Relaxed structures from a DFT study of these cases:
- the reaction Ga(CH3)2* + F* + CH4(g) → Ga(CH3)3* + HF(g) at a top Ga atom (originally bonded to 3 N and 3 F) on GaN(0001), with three F for every four top Ga atoms
- the reaction Ga(CH3)2* + F* + Al(CH3)3(g) → Ga(CH3)3* + AlF(CH3)2(g) at a top Ga atom (originally bonded to 3 N and 3 F) on GaN(0001), with three F for every four top Ga atoms
- a top Ga atom (originally bonded to 3 N and 3 F) carrying 2 CH3 (the surface has 2 F fewer) on GaN(0001), with three F for every four top Ga atoms
- a top Ga atom (originally bonded to 3 N and 3 F) carrying 3 CH3 (the surface has 3 F fewer) on GaN(0001), with three F for every four top Ga atoms

They can include metastable forms and reference structures, such as a clean host or a free molecule. Learned potentials proposed many of the starting structures, and made any amorphous part.

A slab (C3F9Ga64H21N64), relaxed in r2SCAN+rVV10 with the first 76 atoms held:
161
Lattice="12.7081 0 0 -6.3541 11.0056 0 0 0 30" pbc="T T F"
H 1.577 0.924 6
H 4.777 0.924 6
H 7.931 0.924 6
H 11.131 0.924 6
H 0 3.655 6
H 6.354 3.655 6
H -1.6 6.427 6
H 1.6 6.427 6
H 4.754 6.427 6
H 7.954 6.427 6
H -3.177 9.158 6
H 3.177 9.158 6
N 1.592 0.915 7.02
N 4.763 0.915 7.02
N 7.946 0.915 7.02
N 11.117 0.915 7.02
N 0 3.672 7.02
N 3.177 3.668 6.953
N 6.354 3.672 7.02
N 9.531 3.668 6.953
N -1.585 6.418 7.02
N 1.586 6.418 7.02
N 4.769 6.418 7.02
N 7.94 6.418 7.02
N -3.177 9.175 7.02
N 0 9.171 6.953
N 3.177 9.175 7.02
N 6.354 9.171 6.953
Ga 0 1.834 7.64
Ga 6.354 1.834 7.64
Ga 3.177 1.913 7.603
Ga 9.531 1.913 7.603
Ga -1.657 4.546 7.603
Ga 1.657 4.546 7.603
Ga 4.697 4.546 7.603
Ga 8.011 4.546 7.603
Ga -3.177 7.337 7.64
Ga 3.177 7.337 7.64
Ga 0 7.416 7.603
Ga 6.354 7.416 7.603
Ga -4.834 10.049 7.603
Ga -1.52 10.049 7.603
Ga 1.52 10.049 7.603
Ga 4.834 10.049 7.603
N 0 1.834 9.559
N 3.177 1.834 9.559
N 6.354 1.834 9.559
N 9.531 1.834 9.559
N -1.589 4.586 9.559
N 1.589 4.586 9.559
N 4.766 4.586 9.559
N 7.943 4.586 9.559
N -3.177 7.337 9.559
N 0 7.337 9.559
N 3.177 7.337 9.559
N 6.354 7.337 9.559
N -4.766 10.088 9.559
N -1.589 10.088 9.559
N 1.589 10.088 9.559
N 4.766 10.088 9.559
Ga 1.589 0.917 10.197
Ga 4.766 0.917 10.197
Ga 7.943 0.917 10.197
Ga 11.12 0.917 10.197
Ga 0 3.668 10.197
Ga 3.177 3.668 10.197
Ga 6.354 3.668 10.197
Ga 9.531 3.668 10.197
Ga -1.589 6.42 10.197
Ga 1.588 6.42 10.197
Ga 4.765 6.42 10.197
Ga 7.943 6.42 10.197
Ga -3.177 9.171 10.197
Ga 0 9.171 10.197
Ga 3.177 9.171 10.197
Ga 6.354 9.171 10.197
N 1.597 0.923 12.135
N 7.945 0.925 12.133
N 11.12 0.931 12.132
N 0 3.664 12.139
N 3.174 3.663 12.144
N 6.352 3.651 12.138
N 9.546 3.672 12.129
N 4.765 6.426 12.137
N 7.949 6.421 12.131
N -0.009 9.172 12.143
N 3.174 9.166 12.13
N 6.359 9.189 12.12
N 4.767 0.913 12.156
N -1.609 6.42 12.15
N 1.598 6.423 12.157
N -3.186 9.152 12.153
Ga 4.76 4.585 12.744
Ga 7.957 4.579 12.723
Ga -0.013 7.334 12.732
Ga 6.36 7.365 12.718
Ga 0.012 1.824 12.795
Ga 3.173 1.829 12.818
Ga 6.364 1.809 12.809
Ga 9.527 1.839 12.771
Ga -1.583 4.584 12.798
Ga 1.584 4.572 12.775
Ga -3.193 7.328 12.836
Ga -4.768 10.103 12.802
Ga -1.61 10.082 12.789
Ga 1.616 10.093 12.832
Ga 4.747 10.085 12.814
Ga 3.196 7.377 12.856
N 0.021 1.845 14.742
N 9.531 1.853 14.732
N -1.583 4.594 14.737
N 1.56 4.558 14.747
N 4.793 4.564 14.714
N 7.972 4.566 14.653
N -0.011 7.326 14.724
N 6.363 7.391 14.659
N -4.744 10.105 14.735
N 4.825 10.139 14.689
N 1.486 10.163 14.703
N 3.179 1.842 14.753
N 6.361 1.856 14.784
N 3.22 7.209 14.78
N -3.236 7.279 14.823
N -1.646 10.054 14.771
Ga 11.115 0.893 15.137
Ga 1.616 6.418 15.097
Ga 0.018 9.195 15.091
Ga 6.391 3.693 15.174
Ga 4.826 6.412 15.185
Ga 6.321 9.229 15.223
Ga 7.836 6.357 15.327
Ga 4.764 0.913 15.386
Ga 7.967 0.872 15.401
Ga -0.022 3.656 15.38
Ga 3.18 3.669 15.364
Ga 9.548 3.669 15.357
Ga -1.605 6.399 15.417
Ga -3.228 9.143 15.415
Ga 1.597 0.919 15.505
F 6.616 5.742 16.668
F 4.815 0.871 17.149
F -0.074 3.498 17.146
F 9.346 3.892 17.094
F 3.285 3.971 17.105
F -1.306 6.582 17.142
F 6.315 9.157 17.127
H 10.415 0.004 17.198
F 8.049 0.96 17.164
F -3.397 9.073 17.18
H 11.522 1.495 17.297
C 1.705 0.905 17.478
C 11.081 0.623 17.808
H 2.668 1.318 17.79
H -4.565 10.869 17.832
H 0.947 1.535 17.949
Ga 6.152 10.51 18.515
H 10.44 1.068 18.571
H -4.82 9.212 19.729
C 6.959 9.686 20.047
H 6.289 8.925 20.449
H -5.54 10.422 20.822

A slab (C3F9Ga64H21N64), relaxed in r2SCAN+rVV10 with the first 76 atoms held:
161
Lattice="12.7081 0 0 -6.3541 11.0056 0 0 0 30" pbc="T T F"
H 1.577 0.924 6
H 4.777 0.924 6
H 7.931 0.924 6
H 11.131 0.924 6
H 0 3.655 6
H 6.354 3.655 6
H -1.6 6.427 6
H 1.6 6.427 6
H 4.754 6.427 6
H 7.954 6.427 6
H -3.177 9.158 6
H 3.177 9.158 6
N 1.592 0.915 7.02
N 4.763 0.915 7.02
N 7.946 0.915 7.02
N 11.117 0.915 7.02
N 0 3.672 7.02
N 3.177 3.668 6.953
N 6.354 3.672 7.02
N 9.531 3.668 6.953
N -1.585 6.418 7.02
N 1.586 6.418 7.02
N 4.769 6.418 7.02
N 7.94 6.418 7.02
N -3.177 9.175 7.02
N 0 9.171 6.953
N 3.177 9.175 7.02
N 6.354 9.171 6.953
Ga 0 1.834 7.64
Ga 6.354 1.834 7.64
Ga 3.177 1.913 7.603
Ga 9.531 1.913 7.603
Ga -1.657 4.546 7.603
Ga 1.657 4.546 7.603
Ga 4.697 4.546 7.603
Ga 8.011 4.546 7.603
Ga -3.177 7.337 7.64
Ga 3.177 7.337 7.64
Ga 0 7.416 7.603
Ga 6.354 7.416 7.603
Ga -4.834 10.049 7.603
Ga -1.52 10.049 7.603
Ga 1.52 10.049 7.603
Ga 4.834 10.049 7.603
N 0 1.834 9.559
N 3.177 1.834 9.559
N 6.354 1.834 9.559
N 9.531 1.834 9.559
N -1.589 4.586 9.559
N 1.589 4.586 9.559
N 4.766 4.586 9.559
N 7.943 4.586 9.559
N -3.177 7.337 9.559
N 0 7.337 9.559
N 3.177 7.337 9.559
N 6.354 7.337 9.559
N -4.766 10.088 9.559
N -1.589 10.088 9.559
N 1.589 10.088 9.559
N 4.766 10.088 9.559
Ga 1.589 0.917 10.197
Ga 4.766 0.917 10.197
Ga 7.943 0.917 10.197
Ga 11.12 0.917 10.197
Ga 0 3.668 10.197
Ga 3.177 3.668 10.197
Ga 6.354 3.668 10.197
Ga 9.531 3.668 10.197
Ga -1.589 6.42 10.197
Ga 1.588 6.42 10.197
Ga 4.765 6.42 10.197
Ga 7.943 6.42 10.197
Ga -3.177 9.171 10.197
Ga 0 9.171 10.197
Ga 3.177 9.171 10.197
Ga 6.354 9.171 10.197
N 1.585 0.919 12.149
N 7.937 0.919 12.136
N 11.119 0.944 12.11
N 3.173 3.649 12.135
N 0.003 3.658 12.134
N -1.569 6.414 12.123
N 4.77 6.424 12.124
N 7.941 6.42 12.121
N -3.192 9.165 12.136
N 3.172 9.169 12.143
N 6.342 9.189 12.112
N 4.763 0.905 12.17
N 6.366 3.658 12.153
N 9.526 3.684 12.168
N 1.62 6.426 12.158
N -0.013 9.174 12.161
Ga 4.75 4.589 12.731
Ga -3.169 7.322 12.732
Ga 0.019 7.333 12.735
Ga 6.35 7.37 12.729
Ga -0.015 1.818 12.831
Ga 3.167 1.824 12.825
Ga 6.358 1.809 12.815
Ga 9.537 1.806 12.768
Ga -1.561 4.587 12.757
Ga 1.59 4.571 12.764
Ga 7.935 4.615 12.76
Ga -4.796 10.088 12.789
Ga -1.62 10.073 12.806
Ga 4.742 10.121 12.84
Ga 3.229 7.377 12.887
Ga 1.618 10.092 12.853
N -3.152 7.248 14.625
N 6.359 7.393 14.641
N 9.519 1.845 14.714
N 4.769 4.54 14.654
N -1.576 4.593 14.73
N 1.567 4.559 14.719
N 0.035 7.314 14.743
N -4.782 10.061 14.741
N 1.441 10.191 14.735
N 4.828 10.227 14.676
N 3.169 1.826 14.785
N 0.006 1.861 14.756
N 6.329 1.862 14.785
N 7.95 4.652 14.839
N 3.278 7.197 14.812
N -1.699 10.008 14.836
Ga 9.545 3.66 15.067
Ga 1.674 6.407 15.113
Ga -0.002 9.182 15.118
Ga 6.339 3.699 15.188
Ga -1.581 6.416 15.343
Ga 4.874 6.359 15.298
Ga -3.312 9.025 15.312
Ga 6.231 9.216 15.253
Ga 1.557 0.895 15.377
Ga 4.741 0.891 15.424
Ga 7.945 0.912 15.4
Ga 0.008 3.648 15.388
Ga 3.175 3.674 15.353
Ga 7.888 6.559 15.398
Ga 11.111 0.89 15.496
F 6.122 5.779 16.672
F -4.347 7.954 16.709
H 3.041 9.147 16.746
F 1.543 0.7 17.14
F 8.032 1.288 17.138
F -0.095 3.916 17.132
F 3.314 4.148 17.056
F -1.634 6.737 17.082
F 5.975 9.058 17.127
F 4.889 0.755 17.172
C 11.117 1.063 17.457
H 12.038 0.61 17.848
H 11.197 2.103 17.786
C 3.027 9.079 17.837
H 10.183 0.685 17.886
H 2.828 8.047 18.139
H 2.244 9.724 18.241
Ga 4.752 9.614 18.515
H -5.842 10.292 19.644
C 5.914 9.914 20.015
H 6.085 8.976 20.545
H 5.48 10.636 20.706
